Relaxed structures: P42/mnm ZnF2(100) on Fm-3m LaP(100)

6 cells of ZnF2(100) on 5 of LaP(100), with [001] along [01-3]; the film is strained by +2.1% and +1.8% in the plane and −2.9% along its normal. The learned potential PET-MAD placed the film on the substrate, for up to three pairs of terminations. DFT then relaxed up to 6 Å on each side of the interface, with the rest of the substrate held and the rest of the film rigid, and the same atoms of each slab alone.

The interface (96 F, 40 La, 40 P and 48 Zn atoms), relaxed in r2SCAN+rVV10:
224
Lattice="4.2778 8.5556 0 -8.5556 4.2778 0 0 0 56" pbc="T T F"
P -0.001 0.009 7.506
P -4.279 4.287 7.506
P -0.001 4.287 7.506
P -4.279 8.565 7.506
P -0.001 8.565 7.506
La -2.137 2.151 7.557
La -6.415 6.429 7.557
La -2.137 6.429 7.557
La 2.141 6.429 7.557
La -2.137 10.707 7.557
La 0.003 0.008 10.5
P -2.145 2.144 10.468
La -4.275 4.286 10.5
La 0.003 4.286 10.5
P -6.423 6.421 10.468
P -2.145 6.422 10.468
P 2.133 6.421 10.468
La -4.275 8.564 10.5
La 0.003 8.564 10.5
P -2.145 10.699 10.468
P 0 0 13.48
La -2.139 2.139 13.48
P -4.278 4.278 13.48
P 0 4.278 13.48
La -6.417 6.417 13.48
La -2.139 6.417 13.48
La 2.139 6.417 13.48
P -4.278 8.556 13.48
P 0 8.556 13.48
La -2.139 10.694 13.48
La 0 0 16.505
P -2.139 2.139 16.505
La -4.278 4.278 16.505
La 0 4.278 16.505
P -6.417 6.417 16.505
P -2.139 6.417 16.505
P 2.139 6.417 16.505
La -4.278 8.556 16.505
La 0 8.556 16.505
P -2.139 10.694 16.505
P 0 0 19.53
La -2.139 2.139 19.53
P -4.278 4.278 19.53
P 0 4.278 19.53
La -6.417 6.417 19.53
La -2.139 6.417 19.53
La 2.139 6.417 19.53
P -4.278 8.556 19.53
P 0 8.556 19.53
La -2.139 10.694 19.53
La 0 0 22.555
P -2.139 2.139 22.555
La -4.278 4.278 22.555
La 0 4.278 22.555
P -6.417 6.417 22.555
P -2.139 6.417 22.555
P 2.139 6.417 22.555
La -4.278 8.556 22.555
La 0 8.556 22.555
P -2.139 10.694 22.555
La -2.17 10.709 25.544
P -0.023 0.036 25.579
La -2.149 2.132 25.552
P -4.274 4.286 25.572
P 0.016 4.274 25.563
La -6.391 6.43 25.6
La -2.16 6.409 25.55
La 2.157 6.42 25.578
P -4.266 8.553 25.631
P -0.015 8.552 25.601
P -2.199 10.822 28.404
P -2.129 2.119 28.514
La 0.025 4.246 28.541
P -2.141 6.254 28.498
P 2.037 6.479 28.522
La -4.345 4.234 28.624
P -6.26 6.496 28.607
La -0.152 8.622 28.59
La -0.009 0.025 28.686
La -4.093 8.604 28.831
F -1.97 8.278 30.557
F 0.002 9.918 30.662
F 0.376 1.321 30.802
Zn -2.466 2.325 30.801
F -3.355 4.248 30.824
F 0.772 4.392 30.752
Zn 2.292 6.038 30.753
Zn -2.188 6.054 30.834
F -4.663 11.706 30.777
Zn -6.591 6.967 30.971
F -5.115 8.565 31.023
Zn -7.534 4.051 31.913
F -0.509 6.414 31.901
Zn -0.396 8.394 31.865
F -5.918 5.236 32.131
F -1.516 2.94 32.291
F 1.477 8.714 32.263
F -2.834 10.84 32.377
F -3.272 6.194 32.556
F 2.256 6.237 32.691
F 1.287 3.314 32.934
F -4.486 2.855 33
F -0.196 0.498 33.232
F -1.651 8.556 33.264
Zn -4.565 4.701 33.561
Zn 0.985 5.19 33.708
Zn -0.399 2.448 33.782
Zn -3.276 7.582 33.946
Zn 2.381 8.162 33.882
Zn -1.749 10.51 33.91
F -0.56 4.393 34.597
F -4.825 6.503 34.602
F 0.801 7.142 34.629
F -1.994 1.483 34.746
F -6.29 3.811 34.651
F -3.482 9.378 34.68
F -3.354 4.082 35.11
F 2.312 4.692 35.146
F -1.987 6.828 35.231
F 3.672 7.511 35.224
F 0.841 1.909 35.258
F -0.576 9.738 35.299
Zn -3.277 2.156 36.078
Zn -7.555 4.295 36.078
Zn -1.851 5.008 36.078
Zn -6.129 7.147 36.078
Zn -0.425 7.86 36.078
Zn -4.703 9.999 36.078
F -1.755 3.182 37.006
F -6.033 5.32 37.006
F -0.329 6.033 37.006
F -4.607 8.172 37.006
F 1.097 8.885 37.006
F -3.181 11.024 37.006
F -0.329 0.686 37.424
F -4.606 2.825 37.424
F 1.097 3.538 37.424
F -3.18 5.677 37.424
F 2.523 6.39 37.424
F -1.754 8.529 37.424
Zn -0.426 2.512 38.351
Zn -4.704 4.651 38.351
Zn 1 5.364 38.351
Zn -3.278 7.503 38.351
Zn 2.426 8.216 38.351
Zn -1.852 10.354 38.351
F -1.945 1.485 39.28
F -6.223 3.624 39.28
F -0.52 4.336 39.28
F -4.797 6.475 39.28
F 0.906 7.188 39.28
F -3.372 9.327 39.28
F 0.905 1.842 39.694
F -3.373 3.981 39.694
F 2.331 4.694 39.694
F -1.947 6.833 39.694
F 3.757 7.546 39.694
F -0.521 9.685 39.694
Zn -3.277 2.156 40.623
Zn -7.555 4.295 40.623
Zn -1.851 5.008 40.623
Zn -6.129 7.147 40.623
Zn -0.425 7.86 40.623
Zn -4.703 9.999 40.623
F -1.755 3.182 41.551
F -6.033 5.32 41.551
F -0.329 6.033 41.551
F -4.607 8.172 41.551
F 1.097 8.885 41.551
F -3.181 11.024 41.551
F -0.329 0.686 41.969
F -4.606 2.825 41.969
F 1.097 3.538 41.969
F -3.18 5.677 41.969
F 2.523 6.39 41.969
F -1.754 8.529 41.969
Zn -0.426 2.512 42.896
Zn -4.704 4.651 42.896
Zn 1 5.364 42.896
Zn -3.278 7.503 42.896
Zn 2.426 8.216 42.896
Zn -1.852 10.354 42.896
F -1.949 1.492 43.821
F -6.227 3.631 43.821
F -0.523 4.343 43.821
F -4.801 6.482 43.821
F 0.903 7.195 43.821
F -3.375 9.334 43.821
F 0.9 1.849 44.246
F -3.377 3.988 44.246
F 2.326 4.701 44.246
F -1.951 6.84 44.246
F 3.752 7.553 44.246
F -0.525 9.692 44.246
Zn -3.278 2.156 45.169
Zn -7.556 4.295 45.169
Zn -1.852 5.008 45.169
Zn -6.13 7.147 45.169
Zn -0.426 7.86 45.169
Zn -4.704 9.999 45.169
F -1.732 3.164 46.082
F -6.01 5.303 46.082
F -0.306 6.016 46.082
F -4.584 8.155 46.082
F 1.12 8.868 46.082
F -3.158 11.007 46.082
F -0.241 0.642 46.586
F -4.519 2.781 46.586
F 1.185 3.494 46.586
F -3.093 5.633 46.586
F 2.611 6.345 46.586
F -1.667 8.484 46.586
Zn -0.47 2.533 47.49
Zn -4.748 4.672 47.49
Zn 0.956 5.385 47.49
Zn -3.322 7.524 47.49
Zn 2.382 8.236 47.49
Zn -1.896 10.375 47.49
F -1.665 1.347 48.459
F -5.943 3.486 48.459
F -0.239 4.199 48.459
F -4.517 6.338 48.459
F 1.187 7.051 48.459
F -3.091 9.19 48.459

The strained slab of P42/mnm ZnF2(100) alone (96 F and 48 Zn atoms), relaxed in r2SCAN+rVV10:
144
Lattice="4.2778 8.5556 0 -8.5556 4.2778 0 0 0 32" pbc="T T F"
F -3.063 3.868 7.041
F -7.344 6.008 7.04
F -1.638 6.72 7.042
F -5.916 8.859 7.039
F -0.212 9.572 7.041
F -4.491 11.711 7.04
Zn -3.304 2.206 8.014
Zn -7.582 4.345 8.014
Zn -1.878 5.058 8.013
Zn -6.156 7.197 8.012
Zn -0.451 7.909 8.014
Zn -4.731 10.049 8.013
F -1.634 3.155 8.899
F -5.913 5.295 8.902
F -0.21 6.007 8.901
F -4.486 8.145 8.899
F 1.218 8.859 8.9
F -3.062 10.997 8.902
F -0.277 0.694 9.419
F -4.554 2.832 9.42
F 1.148 3.546 9.416
F -3.129 5.685 9.417
F 2.575 6.398 9.419
F -1.704 8.536 9.417
Zn -0.402 2.539 10.326
Zn -4.68 4.678 10.326
Zn 1.024 5.391 10.325
Zn -3.254 7.53 10.326
Zn 2.45 8.243 10.326
Zn -1.828 10.381 10.326
F -1.932 1.522 11.242
F -6.21 3.66 11.242
F -0.507 4.374 11.242
F -4.785 6.512 11.241
F 0.92 7.225 11.242
F -3.359 9.366 11.241
F 0.923 1.875 11.672
F -3.355 4.014 11.672
F 2.349 4.728 11.672
F -1.928 6.866 11.671
F 3.776 7.578 11.671
F -0.503 9.718 11.672
Zn -3.256 2.182 12.593
Zn -7.533 4.321 12.593
Zn -1.83 5.034 12.593
Zn -6.107 7.173 12.593
Zn -0.404 7.886 12.593
Zn -4.681 10.025 12.593
F -1.733 3.207 13.521
F -6.011 5.346 13.521
F -0.307 6.059 13.521
F -4.585 8.198 13.521
F 1.119 8.911 13.521
F -3.159 11.05 13.521
F -0.307 0.712 13.939
F -4.585 2.851 13.939
F 1.119 3.564 13.939
F -3.159 5.703 13.939
F 2.545 6.415 13.939
F -1.733 8.554 13.939
Zn -0.404 2.538 14.866
Zn -4.682 4.676 14.866
Zn 1.022 5.389 14.866
Zn -3.256 7.528 14.866
Zn 2.448 8.241 14.866
Zn -1.83 10.38 14.866
F -1.924 1.51 15.795
F -6.202 3.649 15.795
F -0.498 4.362 15.795
F -4.776 6.501 15.795
F 0.928 7.214 15.795
F -3.35 9.353 15.795
F 0.927 1.868 16.209
F -3.351 4.007 16.209
F 2.353 4.72 16.209
F -1.925 6.859 16.209
F 3.779 7.572 16.209
F -0.499 9.711 16.209
Zn -3.256 2.182 17.138
Zn -7.533 4.321 17.138
Zn -1.83 5.034 17.138
Zn -6.107 7.173 17.138
Zn -0.404 7.886 17.138
Zn -4.681 10.025 17.138
F -1.733 3.207 18.066
F -6.011 5.346 18.066
F -0.307 6.059 18.066
F -4.585 8.198 18.066
F 1.119 8.911 18.066
F -3.159 11.05 18.066
F -0.307 0.712 18.484
F -4.585 2.851 18.484
F 1.119 3.564 18.484
F -3.159 5.703 18.484
F 2.545 6.415 18.484
F -1.733 8.554 18.484
Zn -0.404 2.538 19.411
Zn -4.682 4.676 19.411
Zn 1.022 5.389 19.411
Zn -3.256 7.528 19.411
Zn 2.448 8.241 19.411
Zn -1.83 10.38 19.411
F -1.927 1.517 20.336
F -6.205 3.656 20.336
F -0.501 4.369 20.336
F -4.779 6.508 20.336
F 0.925 7.221 20.336
F -3.353 9.36 20.336
F 0.922 1.875 20.761
F -3.356 4.014 20.761
F 2.348 4.727 20.761
F -1.93 6.865 20.761
F 3.774 7.578 20.761
F -0.504 9.717 20.761
Zn -3.256 2.182 21.684
Zn -7.534 4.321 21.684
Zn -1.83 5.034 21.684
Zn -6.108 7.173 21.684
Zn -0.404 7.886 21.684
Zn -4.682 10.025 21.684
F -1.71 3.19 22.597
F -5.988 5.329 22.597
F -0.284 6.042 22.597
F -4.562 8.181 22.597
F 1.142 8.894 22.597
F -3.136 11.033 22.597
F -0.219 0.667 23.101
F -4.497 2.806 23.101
F 1.207 3.519 23.101
F -3.071 5.658 23.101
F 2.632 6.371 23.101
F -1.645 8.51 23.101
Zn -0.448 2.558 24.005
Zn -4.726 4.697 24.005
Zn 0.978 5.41 24.005
Zn -3.3 7.549 24.005
Zn 2.404 8.262 24.005
Zn -1.874 10.401 24.005
F -1.643 1.373 24.974
F -5.921 3.512 24.974
F -0.217 4.225 24.974
F -4.495 6.364 24.974
F 1.209 7.077 24.974
F -3.069 9.215 24.974
